Relaxed point defects in SbKLa2Te2 (P-3m1)

Each is one defect in a periodic cell, named by the atoms that it adds and removes. Nearby atoms may have rearranged, and its site needn't be the most stable one. Unless it was free, the lattice is the bulk crystal's, which may come from another functional.

One Te vacancy (K9La18Sb9Te17, charge +2), relaxed in r2SCAN+rVV10:
53
Lattice="-13.9706 0 0 -6.9853 -12.0989 0 -6.9853 4.033 11.8718" pbc="T T T"
Sb -13.97 -8.022 0.001
Sb -16.262 -4.052 0.007
Sb -11.678 -4.053 0.004
La -16.313 -9.408 1.906
La -11.628 -9.411 1.899
La -6.984 -9.408 1.861
La -13.974 -5.382 1.928
La -9.303 -5.392 1.909
La -4.666 -5.391 1.907
La -11.651 -1.328 1.911
La -6.985 -1.342 1.895
La -2.319 -1.33 1.908
Te -13.969 -10.742 3.645
Te -11.645 -6.714 3.648
Te -9.321 -2.69 3.646
Te -4.648 -2.691 3.646
Te -18.635 -10.742 3.675
Te -9.304 -10.743 3.673
Te -16.296 -6.715 3.652
Te -6.983 -6.734 3.675
Te -13.968 -2.696 3.655
K -13.968 -8.08 5.944
K -18.542 -8.013 5.857
K -9.397 -8.015 5.856
K -16.314 -4.025 5.946
K -11.626 -4.026 5.945
K -6.985 -4.007 5.917
K -13.971 -0.099 5.856
K -9.293 -0.008 5.918
K -4.675 -0.008 5.917
Te -23.231 -5.424 8.203
Te -18.679 -5.43 8.199
Te -13.969 -5.375 8.19
Te -20.955 -1.342 8.207
Te -16.281 -1.275 8.199
Te -11.657 -1.276 8.201
Te -18.56 2.67 8.199
Te -9.384 2.672 8.196
La -23.294 -2.693 9.942
La -18.617 -2.697 9.939
La -20.96 1.358 9.943
La -25.613 -6.719 9.964
La -16.296 -6.72 9.963
La -13.971 -2.689 9.967
La -20.955 -6.546 10.124
La -16.449 1.257 10.125
La -11.488 1.255 10.126
Sb -23.259 -8.078 11.824
Sb -18.649 -8.078 11.826
Sb -13.97 0.032 11.825
Sb -16.307 -4.025 11.854
Sb -11.632 -4.026 11.855
Sb -6.984 4.025 11.856

One Sb vacancy (K9La18Sb8Te18, charge +3), loosely relaxed in r2SCAN+rVV10:
53
Lattice="-13.9706 0 0 -6.9853 -12.0989 0 -6.9853 4.033 11.8718" pbc="T T T"
Sb -9.287 -8.111 0.001
Sb -6.985 -4.033 0.005
La -16.287 -9.405 1.903
La -11.656 -9.406 1.909
La -13.969 -5.389 1.908
La -9.325 -5.383 1.871
La -4.646 -5.385 1.872
La -6.984 -1.335 1.876
La -6.982 -9.19 2.023
La -11.45 -1.451 2.02
La -2.523 -1.455 2.021
Te -18.695 -10.792 3.564
Te -9.24 -10.794 3.562
Te -13.97 -2.603 3.557
Te -13.971 -10.771 3.664
Te -16.31 -6.715 3.662
Te -11.63 -6.715 3.662
Te -6.985 -6.647 3.728
Te -9.254 -2.726 3.729
Te -4.714 -2.726 3.731
K -18.599 -8.114 5.934
K -13.97 -8.066 5.924
K -9.342 -8.114 5.935
K -16.237 -4.033 5.934
K -11.704 -4.032 5.932
K -6.985 -4.032 5.932
K -13.968 0.001 5.942
K -9.344 0.048 5.932
K -4.626 0.049 5.933
Te -23.224 -5.339 8.134
Te -18.687 -5.339 8.137
Te -20.955 -1.418 8.138
Te -16.308 -1.352 8.205
Te -11.63 -1.353 8.206
Te -13.971 2.706 8.203
Te -13.97 -5.464 8.311
Te -18.699 2.729 8.303
Te -9.245 2.727 8.301
La -25.414 -6.61 9.845
La -16.493 -6.614 9.847
La -20.956 1.125 9.844
La -20.955 -6.73 9.991
La -23.294 -2.685 9.994
La -18.614 -2.684 9.995
La -13.97 -2.677 9.96
La -16.286 1.338 9.957
La -11.654 1.338 9.957
Sb -11.667 -4.079 11.87
Sb -20.955 -4.032 11.862
Sb -18.652 0.046 11.867
Sb -9.288 0.045 11.867
Sb -16.345 4.032 11.868
Sb -11.595 4.032 11.869

One La vacancy (K9La17Sb9Te18, charge -3), relaxed in r2SCAN+rVV10:
53
Lattice="-13.9706 0 0 -6.9853 -12.0989 0 -6.9853 4.033 11.8718" pbc="T T T"
Sb -13.971 -8.072 0.002
Sb -11.635 -4.025 0
Sb -2.339 -4.025 0.001
La -16.383 -9.415 1.912
La -11.562 -9.413 1.911
La -13.973 -5.376 1.853
La -9.278 -5.449 1.911
La -4.705 -5.447 1.909
La -11.682 -1.266 1.908
La -6.987 -1.346 1.908
La -2.293 -1.263 1.908
Te -13.972 -10.74 3.646
Te -9.326 -2.688 3.642
Te -4.646 -2.69 3.641
Te -18.547 -10.799 3.695
Te -9.401 -10.8 3.697
Te -16.276 -6.706 3.682
Te -11.671 -6.707 3.685
Te -6.989 -6.61 3.697
Te -13.972 -2.712 3.68
K -23.232 -8.094 5.853
K -18.684 -8.094 5.854
K -13.972 -8.081 5.946
K -16.316 -4.021 5.94
K -11.63 -4.022 5.94
K -6.988 -4.02 5.924
K -9.312 0.002 5.924
K -4.664 0.001 5.925
K -13.974 0.063 5.856
Te -23.292 -5.408 8.192
Te -18.624 -5.407 8.192
Te -13.973 -5.373 8.201
Te -20.957 -1.338 8.174
Te -16.271 -1.334 8.193
Te -11.674 -1.334 8.193
Te -18.606 2.711 8.194
Te -13.973 2.691 8.211
Te -9.34 2.712 8.195
La -20.959 -6.707 9.985
La -23.3 -2.697 9.981
La -18.613 -2.698 9.981
La -16.311 1.338 9.986
La -11.636 1.338 9.987
La -20.958 1.363 9.983
La -25.651 -6.696 10.06
La -16.266 -6.696 10.058
La -13.974 -2.731 10.065
Sb -16.347 -4.002 11.834
Sb -11.598 -4 11.833
Sb -6.988 3.984 11.833
Sb -13.974 0.013 11.869
Sb -16.286 4.029 11.866
Sb -11.658 4.031 11.868

One interstitial Te atom (K9La18Sb9Te19, charge -2), loosely relaxed in r2SCAN+rVV10:
55
Lattice="-13.9706 0 0 -6.9853 -12.0989 0 -6.9853 4.033 11.8718" pbc="T T T"
Sb -11.644 -12.073 0.023
Sb -13.969 -8.066 0.013
Sb -9.312 -8.071 0.016
Sb -16.289 -4.048 0.02
Sb -11.642 -4.023 0.015
Sb -6.996 -4.044 0.018
Te -18.635 -10.807 0.619
La -11.645 -9.416 1.902
La -13.977 -5.382 1.894
La -9.309 -5.382 1.893
La -4.657 -5.365 1.901
La -6.961 -1.355 1.904
La -2.355 -1.357 1.908
La -16.28 -9.408 1.96
La -7.011 -9.408 1.97
La -11.643 -1.4 1.985
Te -13.944 -10.765 3.713
Te -9.348 -10.765 3.717
Te -16.29 -6.692 3.707
Te -11.644 -6.72 3.684
Te -6.997 -6.691 3.707
Te -14 -2.721 3.715
Te -9.283 -2.722 3.714
Te -4.658 -2.688 3.7
Te -11.646 1.351 4.036
K -23.256 -8.084 5.917
K -13.999 -8.083 5.917
K -20.91 -4.009 5.92
K -16.342 -4.01 5.922
K -11.643 -3.996 5.917
K -18.629 -0.039 5.93
K -18.628 -8.001 5.978
K -14.021 -0.032 5.983
K -9.268 -0.03 5.982
Te -23.195 -5.326 8.09
Te -14.055 -5.326 8.098
Te -18.627 2.605 8.117
Te -18.626 -5.344 8.201
Te -20.924 -1.359 8.203
Te -16.332 -1.359 8.208
Te -11.644 -1.323 8.188
Te -13.949 2.679 8.178
Te -9.332 2.68 8.176
La -11.635 -6.697 9.581
La -20.93 -6.736 9.986
La -16.328 -6.739 9.987
La -23.287 -2.659 9.988
La -18.627 -2.686 10.024
La -13.967 -2.658 9.991
La -20.995 1.333 9.987
La -16.262 1.335 9.988
La -11.641 1.351 10.007
Sb -11.64 -3.711 11.787
Sb -15.998 3.87 11.792
Sb -7.288 3.864 11.799

One interstitial Sb atom (K9La18Sb10Te18, charge +1), loosely relaxed in r2SCAN+rVV10:
55
Lattice="-13.9706 0 0 -6.9853 -12.0989 0 -6.9853 4.033 11.8718" pbc="T T T"
Sb -13.999 -8.073 0.03
Sb -9.288 -8.083 0.036
Sb -11.655 -3.968 0.037
Sb -2.342 -4.041 0.011
Sb -0.262 -0.093 0.024
Sb -18.722 -10.767 0.084
La -11.658 -9.405 1.908
La -13.973 -5.376 1.909
La -9.337 -5.372 1.901
La -4.675 -5.333 1.931
La -6.972 -1.358 1.893
La -16.322 -9.408 2.011
La -2.402 -1.376 1.957
La -11.675 -1.301 2.022
La -20.979 -9.417 2.058
Te -13.977 -10.784 3.667
Te -9.356 -10.78 3.704
Te -16.321 -6.69 3.677
Te -11.652 -6.72 3.703
Te -6.992 -6.677 3.684
Te -14.005 -2.684 3.685
Te -9.306 -2.668 3.653
Te -4.691 -2.673 3.687
Te -18.635 -10.731 3.923
K -23.208 -8.106 5.858
K -14.058 -8.117 5.871
K -16.354 -3.992 5.895
K -11.638 -3.931 5.856
K -6.883 -3.932 5.865
K -4.675 -0.073 5.899
K -18.634 -8 5.994
K -14.009 -0.019 6
K -9.288 -0.019 5.997
Te -14.093 -5.311 8.035
Te -23.03 -5.217 7.961
Te -18.643 2.519 8.036
Te -18.606 -5.294 8.196
Te -16.34 -1.361 8.209
Te -11.647 -1.364 8.231
Te -20.911 -1.333 8.221
Te -13.98 2.701 8.218
Te -9.326 2.695 8.216
La -11.515 -6.676 9.029
La -20.885 -6.68 9.943
La -14.021 -2.681 9.949
La -16.349 -6.704 9.96
La -18.63 -2.67 10.05
La -23.23 -2.647 9.958
La -20.982 1.331 9.98
La -16.307 1.31 9.951
La -11.647 1.341 9.984
Sb -23.136 -8.084 11.793
Sb -11.629 -3.871 11.84
Sb -18.642 -8.064 11.865
Sb -13.99 -0.01 11.864

One interstitial Sb atom (K9La18Sb10Te18, charge +3), relaxed in r2SCAN+rVV10:
55
Lattice="-13.9706 0 0 -6.9853 -12.0989 0 -6.9853 4.033 11.8718" pbc="T T T"
Sb -6.976 -4.012 0.084
Sb -9.338 0.005 0.118
Sb -4.643 -0.012 0.092
La -13.969 -5.384 1.737
La -6.985 -9.404 1.848
La -16.278 -9.32 1.898
La -11.662 -9.328 1.883
La -18.531 -5.393 1.889
La -9.406 -5.395 1.884
La -16.229 -1.409 1.9
La -11.718 -1.404 1.907
La -6.992 -1.353 2.576
Te -6.986 -6.668 3.538
Te -18.606 -10.766 3.558
Te -9.341 -10.771 3.551
Te -16.23 -6.674 3.618
Te -11.707 -6.683 3.609
Te -13.974 -2.794 3.625
Te -13.968 -10.6 3.751
Te -18.497 -2.76 3.768
Te -9.447 -2.765 3.768
K -18.585 -8.031 5.78
K -9.344 -8.04 5.779
K -13.974 -0.077 5.78
K -13.967 -7.952 5.91
K -20.956 -4.102 5.932
K -16.215 -4.092 5.926
K -11.729 -4.1 5.922
K -18.57 0.04 5.923
K -9.373 0.039 5.922
Te -20.945 -9.439 7.788
Te -25.651 -9.337 8.107
Te -16.256 -9.335 8.108
Te -23.357 -5.384 8.119
Te -18.555 -5.381 8.121
Te -16.269 -1.407 8.114
Te -11.673 -1.412 8.11
Te -20.956 -1.338 8.118
Te -13.97 -5.382 8.201
La -20.955 -6.639 9.666
La -16.392 1.297 9.664
La -11.541 1.293 9.656
La -25.641 -6.713 9.939
La -16.269 -6.707 9.938
La -23.275 -2.688 9.891
La -18.64 -2.685 9.892
La -13.97 -2.729 9.911
La -20.955 1.342 9.893
Sb -13.982 2.708 11.245
Sb -20.957 -4.08 11.757
Sb -16.308 -4.015 11.819
Sb -11.631 -4.014 11.824
Sb -18.594 0.03 11.757
Sb -9.347 0.026 11.755
Sb -6.988 4.02 11.83

One interstitial Sb atom (K9La18Sb10Te18, charge -1), loosely relaxed in r2SCAN+rVV10:
55
Lattice="-13.9706 0 0 -6.9853 -12.0989 0 -6.9853 4.033 11.8718" pbc="T T T"
Sb -15.729 -12.082 0.026
Sb -11.637 -12.085 0.021
Sb -18.588 -11.989 0.006
Sb -13.985 -8.054 0.012
Sb -9.297 -8.056 0.018
Sb -16.286 -4.01 0.018
Sb -7.013 -4.003 0.028
Sb -0.511 0.002 0.031
Sb -11.652 -4.036 0.146
La -20.853 -9.531 1.818
La -16.403 -9.536 1.814
La -4.659 -5.419 1.843
La -11.646 -9.407 1.914
La -14.016 -5.429 1.924
La -9.278 -5.425 1.926
La -6.877 -1.383 2.004
La -2.419 -1.384 1.989
La -11.656 -1.583 2.387
Te -16.354 -6.797 3.63
Te -6.941 -6.795 3.632
Te -13.988 -10.73 3.685
Te -9.3 -10.73 3.676
Te -11.648 -6.716 3.706
Te -14.13 -2.79 3.839
Te -9.162 -2.787 3.831
Te -4.646 -2.774 3.75
Te -18.634 -10.778 3.87
K -23.217 -8.059 5.894
K -14.05 -8.056 5.894
K -20.835 -4.006 5.937
K -16.411 -4.001 5.945
K -11.643 -4.001 5.937
K -4.657 0.04 5.937
K -18.631 -8.049 5.975
K -14.044 0.027 6.011
K -9.256 0.026 6.008
Te -23.094 -5.224 8.042
Te -25.62 -9.333 8.059
Te -14.167 -5.222 8.053
Te -18.617 -5.253 8.159
Te -11.648 -1.319 8.202
Te -13.988 2.704 8.231
Te -9.306 2.704 8.234
Te -20.905 -1.234 8.267
Te -16.357 -1.218 8.281
La -11.643 -6.39 9.41
La -16.394 -6.656 9.939
La -20.846 -6.646 9.918
La -23.242 -2.601 9.981
La -14.023 -2.589 9.984
La -11.651 1.371 10.003
La -18.629 -2.615 10.068
La -20.874 1.487 10.08
La -16.402 1.514 10.097
Sb -11.641 -3.963 11.737

One interstitial Sb atom (K9La18Sb10Te18, charge +2, atomic moments summing to 0.5 μB), loosely relaxed in r2SCAN+rVV10:
55
Lattice="-13.9706 0 0 -6.9853 -12.0989 0 -6.9853 4.033 11.8718" pbc="T T T"
Sb -14.012 -8.08 0.034
Sb -9.281 -8.084 0.038
Sb -11.653 -3.963 0.041
Sb -18.641 -10.767 0.302
La -11.651 -9.396 1.901
La -13.966 -5.374 1.904
La -9.337 -5.373 1.903
La -4.666 -5.337 1.905
La -6.96 -1.359 1.893
La -2.384 -1.364 1.898
La -21.004 -9.397 2.097
La -16.271 -9.39 2.091
La -11.658 -1.35 2.095
Te -4.668 -2.682 3.648
Te -13.948 -10.8 3.68
Te -9.354 -10.798 3.683
Te -16.327 -6.667 3.677
Te -11.652 -6.721 3.692
Te -6.973 -6.667 3.678
Te -14.028 -2.679 3.675
Te -9.275 -2.678 3.672
Te -18.637 -10.728 3.977
K -23.224 -8.103 5.866
K -14.05 -8.106 5.872
K -16.377 -3.972 5.881
K -6.901 -3.959 5.872
K -11.651 -3.947 5.859
K -4.661 -0.066 5.89
K -18.635 -7.995 6.005
K -14.013 -0.017 6.004
K -9.287 -0.017 6.005
Te -23.114 -5.272 7.994
Te -14.123 -5.297 8.022
Te -18.639 2.559 8.054
Te -18.626 -5.279 8.184
Te -20.896 -1.352 8.189
Te -16.361 -1.356 8.19
Te -11.65 -1.376 8.238
Te -13.996 2.707 8.226
Te -9.312 2.705 8.225
La -11.613 -6.663 9.163
La -20.892 -6.665 9.915
La -16.368 -6.674 9.925
La -23.207 -2.655 9.917
La -14.056 -2.667 9.92
La -20.958 1.301 9.934
La -16.321 1.295 9.929
La -11.653 1.344 9.953
La -18.631 -2.668 10.058
Sb -23.173 -8.082 11.769
Sb -11.638 -3.951 11.757
Sb -7.129 3.994 11.802
Sb -18.644 -8.058 11.85
Sb -13.986 -0.008 11.857
Sb -9.322 -0.013 11.858

One interstitial K atom (K10La18Sb9Te18, charge +1), relaxed in r2SCAN+rVV10:
55
Lattice="-13.9706 0 0 -6.9853 -12.0989 0 -6.9853 4.033 11.8718" pbc="T T T"
La -16.295 -9.41 1.727
La -9.313 -5.378 1.845
La -11.622 -9.407 1.862
La -7.006 -9.407 1.863
La -13.958 -5.361 1.866
La -4.669 -5.36 1.863
La -11.65 -1.364 1.862
La -6.977 -1.363 1.865
La -2.328 -1.342 1.889
Te -18.663 -10.774 3.62
Te -13.933 -10.774 3.623
Te -16.3 -6.68 3.622
Te -11.606 -6.7 3.609
Te -7.019 -6.701 3.609
Te -9.314 -2.728 3.609
Te -9.314 -10.749 3.654
Te -13.966 -2.69 3.654
Te -4.658 -2.689 3.653
K -16.3 -9.413 5.322
K -9.315 -8.076 5.916
K -16.299 -4.016 5.925
K -11.653 -4.028 5.917
K -6.977 -4.028 5.916
K -18.614 -0.006 5.925
K -13.982 -0.006 5.922
K -18.99 -7.852 5.991
K -13.608 -7.85 5.992
K -9.314 -0.428 5.991
Te -23.285 -5.378 8.179
Te -18.619 -5.354 8.215
Te -13.981 -5.357 8.217
Te -20.934 -1.349 8.216
Te -16.297 -1.342 8.185
Te -11.666 -1.347 8.214
Te -18.615 2.67 8.216
Te -13.984 2.669 8.211
Te -9.31 2.688 8.425
La -25.61 -6.72 9.966
La -20.956 -6.722 9.964
La -16.301 -6.68 10.023
La -23.285 -2.688 9.968
La -18.61 -2.677 9.965
La -13.986 -2.677 9.966
La -20.921 1.322 10.024
La -16.298 1.328 9.965
La -11.676 1.325 10.023
Sb -20.939 -4.023 11.847
Sb -11.656 -4.023 11.848
Sb -16.297 4.016 11.846
Sb -18.637 -8.061 11.868
Sb -13.962 -8.061 11.865
Sb -16.3 -4.018 11.862
Sb -23.284 -0.008 11.87
Sb -18.614 -0.008 11.863
Sb -13.982 -0.005 11.862

One interstitial La atom (K9La19Sb9Te18, charge +3), relaxed in r2SCAN+rVV10:
55
Lattice="-13.9706 0 0 -6.9853 -12.0989 0 -6.9853 4.033 11.8718" pbc="T T T"
Sb -16.3 -4.04 0
La -16.295 -9.406 1.54
La -9.315 -5.377 1.836
La -11.6 -9.396 1.859
La -7.026 -9.399 1.86
La -13.941 -5.348 1.861
La -4.684 -5.349 1.865
La -11.652 -1.38 1.861
La -6.977 -1.381 1.863
La -2.328 -1.343 1.899
Te -11.601 -6.697 3.576
Te -7.027 -6.697 3.576
Te -9.315 -2.734 3.575
Te -18.595 -10.729 3.733
Te -13.999 -10.729 3.73
Te -9.313 -10.747 3.659
Te -16.297 -6.771 3.731
Te -13.963 -2.693 3.659
Te -4.665 -2.692 3.658
La -16.296 -9.422 5.2
K -9.314 -8.078 5.916
K -11.652 -4.028 5.916
K -6.977 -4.029 5.915
K -19.144 -7.76 6.048
K -13.45 -7.756 6.05
K -16.299 -3.989 5.951
K -18.593 -0.018 5.952
K -14.004 -0.019 5.951
K -9.314 -0.616 6.052
Te -23.287 -5.378 8.181
Te -18.609 -5.339 8.234
Te -13.991 -5.34 8.236
Te -20.916 -1.346 8.238
Te -16.297 -1.342 8.191
Te -11.681 -1.346 8.238
Te -18.609 2.653 8.235
Te -13.988 2.654 8.234
Te -9.316 2.686 8.229
La -25.622 -6.727 9.946
La -20.946 -6.725 9.941
La -23.283 -2.679 9.946
La -16.3 -6.675 10.006
La -18.595 -2.667 9.952
La -14 -2.667 9.955
La -20.922 1.323 10.012
La -16.297 1.315 9.953
La -11.678 1.321 10.012
Sb -18.634 -8.063 11.867
Sb -13.967 -8.062 11.866
Sb -20.923 -4.013 11.851
Sb -16.299 -4.041 11.866
Sb -11.674 -4.014 11.85
Sb -18.632 0.004 11.866
Sb -13.965 0.005 11.865
Sb -16.299 3.998 11.851

One interstitial La atom (K9La19Sb9Te18, charge +2, atomic moments summing to 0.5 μB), relaxed in r2SCAN+rVV10:
55
Lattice="-13.9706 0 0 -6.9853 -12.0989 0 -6.9853 4.033 11.8718" pbc="T T T"
La -16.299 -9.408 1.596
La -9.314 -5.375 1.832
La -11.606 -9.395 1.856
La -7.011 -9.4 1.86
La -13.946 -5.361 1.859
La -4.677 -5.36 1.863
La -11.647 -1.369 1.862
La -6.979 -1.373 1.861
La -2.328 -1.347 1.885
Te -11.597 -6.695 3.589
Te -7.03 -6.695 3.589
Te -9.314 -2.735 3.59
Te -9.314 -10.754 3.654
Te -18.624 -10.747 3.725
Te -13.965 -10.745 3.721
Te -16.293 -6.73 3.729
Te -13.969 -2.695 3.651
Te -4.664 -2.693 3.654
La -16.292 -9.423 5.135
K -9.313 -8.089 5.916
K -11.661 -4.022 5.914
K -6.972 -4.025 5.916
K -19.123 -7.77 6.049
K -16.299 -3.987 5.955
K -18.589 -0.021 5.954
K -14.006 -0.022 5.95
K -13.47 -7.763 6.052
K -9.316 -0.592 6.057
Te -23.289 -5.38 8.158
Te -18.615 -5.344 8.237
Te -13.982 -5.34 8.241
Te -20.918 -1.351 8.236
Te -11.68 -1.352 8.236
Te -16.297 -1.34 8.19
Te -18.612 2.66 8.235
Te -13.984 2.658 8.233
Te -9.318 2.692 8.21
La -25.601 -6.714 9.972
La -20.974 -6.713 9.971
La -16.301 -6.687 9.999
La -23.284 -2.706 9.97
La -18.601 -2.671 9.969
La -13.997 -2.669 9.967
La -20.936 1.329 10.002
La -16.3 1.323 9.965
La -11.665 1.329 10.001
Sb -20.908 -4.008 11.845
Sb -11.689 -4.006 11.849
Sb -16.299 3.981 11.846
Sb -18.638 -8.061 11.867
Sb -13.967 -8.063 11.862
Sb -16.297 -4.043 11.864
Sb -18.638 0.01 11.865
Sb -13.957 0.01 11.864
Sb -9.315 -0.013 11.863

Te in place of one K atom (K8La18Sb9Te19, charge +1), relaxed in r2SCAN+rVV10:
54
Lattice="-13.9706 0 0 -6.9853 -12.0989 0 -6.9853 4.033 11.8718" pbc="T T T"
Sb -11.612 -12.084 0.029
Sb -9.306 -8.069 0.016
Sb -16.281 -4.016 0.031
Sb -11.63 -4.024 0.008
Sb -13.972 0.009 0.034
La -11.688 -9.37 1.841
La -6.87 -9.361 1.841
La -11.528 -1.267 1.818
La -16.299 -9.395 1.914
La -13.972 -5.44 1.85
La -9.303 -5.365 1.897
La -4.661 -5.369 1.891
La -2.364 -1.371 1.919
La -6.979 -1.329 1.889
Te -18.631 -10.76 3.632
Te -13.802 -2.667 3.644
Te -13.959 -10.73 3.66
Te -9.229 -10.671 3.742
Te -16.284 -6.704 3.667
Te -11.641 -6.725 3.674
Te -6.979 -6.72 3.665
Te -9.298 -2.677 3.66
Te -4.696 -2.699 3.663
Te -15.164 -0.726 5.333
K -18.647 -8.13 5.932
K -13.971 -8.058 5.948
K -16.352 -4.088 5.927
K -6.989 -4.033 5.941
K -9.375 0.014 5.931
K -4.765 -0.003 5.937
K -23.241 -8.011 6.002
K -11.58 -4.003 5.984
Te -23.266 -5.354 8.232
Te -18.605 -5.366 8.208
Te -13.969 -5.346 8.196
Te -20.945 -1.336 8.221
Te -16.322 -1.281 8.21
Te -11.659 -1.32 8.213
Te -18.62 2.699 8.207
Te -13.961 2.678 8.21
Te -9.3 2.697 8.217
La -20.926 -6.735 9.943
La -23.293 -2.643 9.948
La -25.611 -6.704 9.951
La -16.278 -6.718 9.984
La -18.637 -2.704 9.999
La -13.918 -2.661 9.97
La -20.946 1.362 9.992
La -16.269 1.418 9.994
La -11.642 1.353 9.96
Sb -23.239 -8.008 11.849
Sb -20.965 -4.033 11.861
Sb -11.613 -4.007 11.853
Sb -13.972 0.011 11.865

Te in place of one K atom (K8La18Sb9Te19, charge +3), loosely relaxed in r2SCAN+rVV10:
54
Lattice="-13.9706 0 0 -6.9853 -12.0989 0 -6.9853 4.033 11.8718" pbc="T T T"
Sb -11.64 -12.086 0.004
Sb -13.974 -8.068 0.002
Sb -13.966 -0.01 0.047
La -16.316 -9.407 1.907
La -11.641 -9.396 1.884
La -6.964 -9.407 1.909
La -13.975 -5.387 1.877
La -9.286 -5.372 1.885
La -4.675 -5.366 1.887
La -11.613 -1.364 1.888
La -6.98 -1.358 1.893
La -2.339 -1.371 1.893
Te -13.963 -10.721 3.615
Te -16.277 -6.72 3.618
Te -11.658 -6.725 3.615
Te -6.979 -6.741 3.658
Te -9.306 -2.693 3.654
Te -4.652 -2.685 3.659
Te -13.958 -2.485 3.931
Te -11.798 1.203 3.911
Te -16.092 1.194 3.969
K -13.967 -8.056 5.94
K -18.574 -8.013 5.922
K -9.357 -7.992 5.929
K -16.342 -4.104 5.931
K -11.587 -4.101 5.935
K -20.949 -4.045 5.922
Te -14.003 -0.006 5.946
K -9.215 -0.005 5.926
K -4.765 0.006 5.929
Te -16.086 -1.174 7.875
Te -11.82 -1.205 7.919
Te -13.974 2.49 7.936
Te -23.258 -5.374 8.245
Te -18.644 -5.378 8.243
Te -13.971 -5.358 8.206
Te -20.948 -1.385 8.243
Te -18.621 2.688 8.206
Te -9.31 2.683 8.204
La -25.63 -6.729 9.97
La -20.952 -6.712 9.992
La -16.28 -6.735 9.981
La -23.286 -2.699 9.969
La -18.641 -2.72 9.996
La -13.956 -2.693 9.956
La -20.951 1.352 9.964
La -16.315 1.371 9.981
La -11.621 1.36 9.967
Sb -13.967 0.005 11.812
Sb -23.274 -8.046 11.869
Sb -16.286 -4.035 11.866
Sb -11.645 -4.028 11.863
Sb -23.278 -0.015 11.862
Sb -18.626 -0.026 11.859

Te in place of one K atom (K8La18Sb9Te19, charge -1), loosely relaxed in r2SCAN+rVV10:
54
Lattice="-13.9706 0 0 -6.9853 -12.0989 0 -6.9853 4.033 11.8718" pbc="T T T"
Sb -9.292 -8.07 0.015
Sb -4.688 -8.061 0.028
Sb -11.637 -4.009 0.015
Sb -6.989 -4.022 0.028
Sb -2.347 -4.021 0.012
Sb -9.328 -0.007 0.026
Sb -4.658 -0.01 0.011
Sb -0.007 -0.002 0.006
La -11.725 -9.367 1.787
La -13.986 -5.463 1.787
La -16.273 -9.38 1.858
La -9.321 -5.378 1.91
La -4.666 -5.379 1.913
La -6.996 -1.331 1.912
La -20.945 -9.488 2.002
La -11.701 -1.296 1.999
La -2.319 -1.332 1.955
Te -18.444 -10.653 3.677
Te -13.962 -10.743 3.671
Te -9.544 -10.362 3.733
Te -16.298 -6.698 3.671
Te -11.653 -6.721 3.651
Te -6.988 -6.721 3.69
Te -13.724 -3.085 3.74
Te -9.31 -2.684 3.688
Te -4.671 -2.685 3.693
Te -14.719 -0.445 4.449
K -13.972 -8.054 5.93
K -16.257 -3.942 5.949
K -18.554 0.007 5.949
K -18.642 -8.087 5.959
K -23.268 -7.963 6.042
K -20.947 -4.024 5.955
K -9.332 0.008 5.958
K -11.535 -4.061 6.05
Te -18.619 -5.374 8.209
Te -13.966 -5.375 8.226
Te -20.955 -1.338 8.214
Te -16.29 -1.316 8.247
Te -11.677 -1.33 8.204
Te -18.639 2.708 8.229
Te -13.983 2.659 8.2
Te -9.31 2.697 8.226
Te -23.269 -5.365 8.267
La -20.945 -6.775 9.967
La -25.619 -6.716 10.021
La -16.3 -6.713 10.001
La -18.587 -2.661 9.967
La -13.975 -2.667 9.987
La -9.367 -2.639 9.971
La -20.956 1.344 10.003
La -16.295 1.349 9.992
La -11.669 1.339 9.962
Sb -20.977 -4.04 11.783

Te in place of one K atom (K8La18Sb9Te19, charge +2, atomic moments summing to 0.6 μB), relaxed in r2SCAN+rVV10:
54
Lattice="-13.9706 0 0 -6.9853 -12.0989 0 -6.9853 4.033 11.8718" pbc="T T T"
Sb -18.617 -8.086 0.014
Sb -13.982 -8.076 0.002
Sb -16.259 -4.041 0.023
Sb -13.967 -0.006 0.019
La -16.334 -9.429 1.927
La -11.652 -9.398 1.894
La -7.01 -9.402 1.893
La -13.969 -5.388 1.889
La -9.296 -5.373 1.887
La -4.652 -5.372 1.893
La -6.985 -1.356 1.892
La -11.635 -1.344 1.891
La -2.367 -1.324 1.869
Te -13.995 -10.742 3.641
Te -16.268 -6.728 3.637
Te -11.659 -6.691 3.643
Te -9.337 -10.751 3.661
Te -6.976 -6.729 3.655
Te -9.324 -2.684 3.651
Te -4.653 -2.688 3.657
Te -13.997 -2.412 3.935
Te -11.808 1.242 3.856
K -13.952 -8.071 5.945
K -9.331 -8.058 5.904
K -18.584 -8.026 5.921
K -16.337 -4.097 5.929
K -6.994 -4.035 5.917
K -4.693 0.019 5.896
K -11.614 -4.036 5.958
Te -14.027 -0.01 5.975
K -9.282 -0.017 5.953
Te -16.006 -1.182 7.863
Te -13.937 2.46 7.963
Te -23.257 -5.405 8.217
Te -18.651 -5.37 8.229
Te -13.972 -5.367 8.203
Te -20.912 -1.366 8.218
Te -11.605 -1.34 8.2
Te -18.603 2.672 8.207
Te -9.309 2.684 8.205
La -25.621 -6.732 9.965
La -20.961 -6.729 9.978
La -16.29 -6.728 9.967
La -23.273 -2.706 9.97
La -18.671 -2.728 10.016
La -13.906 -2.708 9.986
La -20.946 1.348 9.967
La -11.593 1.321 9.996
La -16.291 1.356 9.981
Sb -18.653 -8.059 11.844
Sb -16.298 -4.008 11.83
Sb -13.967 -0.002 11.841
Sb -23.277 -8.059 11.863
Sb -18.623 -0.021 11.86
